Relaxed structures from a DFT study of CHOH adsorbed on N/Ti-terminated TiN(100)

They can include metastable forms and reference structures, such as a clean host or a free molecule. Learned potentials proposed many of the starting structures, and made any amorphous part.

A slab (CH2N48OTi48), relaxed in rev-vdW-DF2 with the first 48 atoms held:
100
Lattice="10.7848 0 0 -4.148 9.9552 0 0 0 22.5" pbc="T T F"
N 0.01 0 6
Ti 2.084 0.415 6
N 4.158 0.83 6
Ti 6.232 1.244 6
N 8.306 1.659 6
Ti -0.405 2.074 6
N 1.669 2.489 6
Ti 3.743 2.904 6
N 5.817 3.318 6
Ti 7.891 3.733 6
N -0.82 4.148 6
Ti 1.254 4.563 6
N 3.328 4.978 6
Ti 5.402 5.392 6
N 7.476 5.807 6
Ti -1.234 6.222 6
N 0.84 6.637 6
Ti 2.914 7.052 6
N 4.988 7.466 6
Ti 7.062 7.881 6
N -1.649 8.296 6
Ti 0.425 8.711 6
N 2.499 9.126 6
Ti 4.573 9.54 6
Ti 0.01 0 8.115
N 2.084 0.415 8.115
Ti 4.158 0.83 8.115
N 6.232 1.244 8.115
Ti 8.306 1.659 8.115
N -0.405 2.074 8.115
Ti 1.669 2.489 8.115
N 3.743 2.904 8.115
Ti 5.817 3.318 8.115
N 7.891 3.733 8.115
Ti -0.82 4.148 8.115
N 1.254 4.563 8.115
Ti 3.328 4.978 8.115
N 5.402 5.392 8.115
Ti 7.476 5.807 8.115
N -1.234 6.222 8.115
Ti 0.84 6.637 8.115
N 2.914 7.052 8.115
Ti 4.988 7.466 8.115
N 7.062 7.881 8.115
Ti -1.649 8.296 8.115
N 0.425 8.711 8.115
Ti 2.499 9.126 8.115
N 4.573 9.54 8.115
N 0.011 0.001 10.24
Ti 2.094 0.435 10.233
Ti 6.209 1.245 10.229
N 8.302 1.658 10.238
Ti -0.401 2.078 10.201
Ti 3.726 2.896 10.233
N 5.81 3.317 10.243
Ti 7.884 3.735 10.227
N -0.822 4.148 10.241
Ti 1.263 4.54 10.226
N 3.327 4.976 10.235
Ti 5.401 5.391 10.228
N 7.479 5.809 10.236
Ti -1.234 6.216 10.208
N 0.839 6.634 10.238
Ti 2.919 7.049 10.222
N 4.989 7.471 10.236
Ti 7.058 7.876 10.209
N -1.649 8.296 10.236
Ti 0.427 8.724 10.218
N 2.502 9.125 10.239
Ti 4.571 9.541 10.21
N 4.157 0.831 10.252
N 1.67 2.489 10.26
Ti 8.312 1.649 12.227
Ti 5.908 3.345 12.231
Ti -0.837 4.158 12.236
Ti 3.324 5.087 12.22
Ti 7.483 5.821 12.23
Ti 0.822 6.646 12.227
Ti 5.003 7.48 12.229
Ti -1.667 8.28 12.221
Ti 2.524 9.117 12.233
Ti 6.637 9.942 12.227
Ti 4.203 0.711 12.29
Ti 1.583 2.478 12.325
N 2.075 0.391 12.357
N 6.243 1.25 12.376
N -0.41 2.072 12.392
N 7.902 3.736 12.398
N 1.256 4.579 12.38
N 5.404 5.397 12.395
N -1.236 6.221 12.381
N 2.916 7.066 12.393
N 7.062 7.882 12.382
N 0.427 8.697 12.403
N 4.576 9.542 12.384
N 3.76 2.947 12.506
C 3.163 2.676 13.78
O 3.81 1.448 14.346
H 3.285 3.474 14.539
H 3.082 0.908 14.707

A slab (CH2N48OTi48), relaxed in rev-vdW-DF2 with the first 48 atoms held:
100
Lattice="10.7848 0 0 -4.148 9.9552 0 0 0 22.5" pbc="T T F"
N 0.01 0 6
Ti 2.084 0.415 6
N 4.158 0.83 6
Ti 6.232 1.244 6
N 8.306 1.659 6
Ti -0.405 2.074 6
N 1.669 2.489 6
Ti 3.743 2.904 6
N 5.817 3.318 6
Ti 7.891 3.733 6
N -0.82 4.148 6
Ti 1.254 4.563 6
N 3.328 4.978 6
Ti 5.402 5.392 6
N 7.476 5.807 6
Ti -1.234 6.222 6
N 0.84 6.637 6
Ti 2.914 7.052 6
N 4.988 7.466 6
Ti 7.062 7.881 6
N -1.649 8.296 6
Ti 0.425 8.711 6
N 2.499 9.126 6
Ti 4.573 9.54 6
Ti 0.01 0 8.115
N 2.084 0.415 8.115
Ti 4.158 0.83 8.115
N 6.232 1.244 8.115
Ti 8.306 1.659 8.115
N -0.405 2.074 8.115
Ti 1.669 2.489 8.115
N 3.743 2.904 8.115
Ti 5.817 3.318 8.115
N 7.891 3.733 8.115
Ti -0.82 4.148 8.115
N 1.254 4.563 8.115
Ti 3.328 4.978 8.115
N 5.402 5.392 8.115
Ti 7.476 5.807 8.115
N -1.234 6.222 8.115
Ti 0.84 6.637 8.115
N 2.914 7.052 8.115
Ti 4.988 7.466 8.115
N 7.062 7.881 8.115
Ti -1.649 8.296 8.115
N 0.425 8.711 8.115
Ti 2.499 9.126 8.115
N 4.573 9.54 8.115
Ti 2.091 0.42 10.216
N 4.159 0.829 10.24
Ti 6.229 1.234 10.221
N 8.306 1.655 10.245
Ti -0.402 2.078 10.221
N 1.669 2.489 10.242
Ti 3.741 2.898 10.222
N 5.817 3.324 10.246
Ti 7.893 3.743 10.221
N -0.82 4.147 10.239
Ti 1.249 4.558 10.219
N 3.329 4.979 10.246
Ti 5.401 5.425 10.237
N 7.473 5.809 10.244
Ti -1.244 6.214 10.215
N 0.844 6.639 10.241
Ti 2.952 7.065 10.242
N 4.988 7.467 10.231
Ti 7.024 7.869 10.243
N -1.654 8.294 10.241
Ti 0.433 8.717 10.213
N 2.502 9.124 10.248
Ti 4.573 9.51 10.225
N 0.01 -0.001 10.25
Ti 0.02 0.008 12.243
Ti 4.157 0.828 12.235
Ti 8.309 1.661 12.232
Ti 1.669 2.485 12.236
Ti 5.82 3.301 12.232
Ti -0.818 4.144 12.235
Ti 3.313 4.971 12.236
Ti 7.493 5.807 12.236
Ti 0.838 6.637 12.229
Ti -1.649 8.296 12.229
Ti 2.488 9.13 12.244
N 2.085 0.414 12.385
N 6.232 1.247 12.388
N -0.405 2.075 12.388
N 3.743 2.903 12.387
N 7.891 3.732 12.386
N 1.254 4.562 12.385
N 5.404 5.376 12.417
N -1.234 6.221 12.381
N 2.871 7.041 12.363
Ti 4.98 7.51 12.419
N 7.105 7.887 12.364
N 0.424 8.71 12.383
N 4.571 9.557 12.38
H 5.4 5.586 14.472
C 5.006 7.405 14.526
O 5.263 6.267 15.184
H 4.837 8.194 15.284
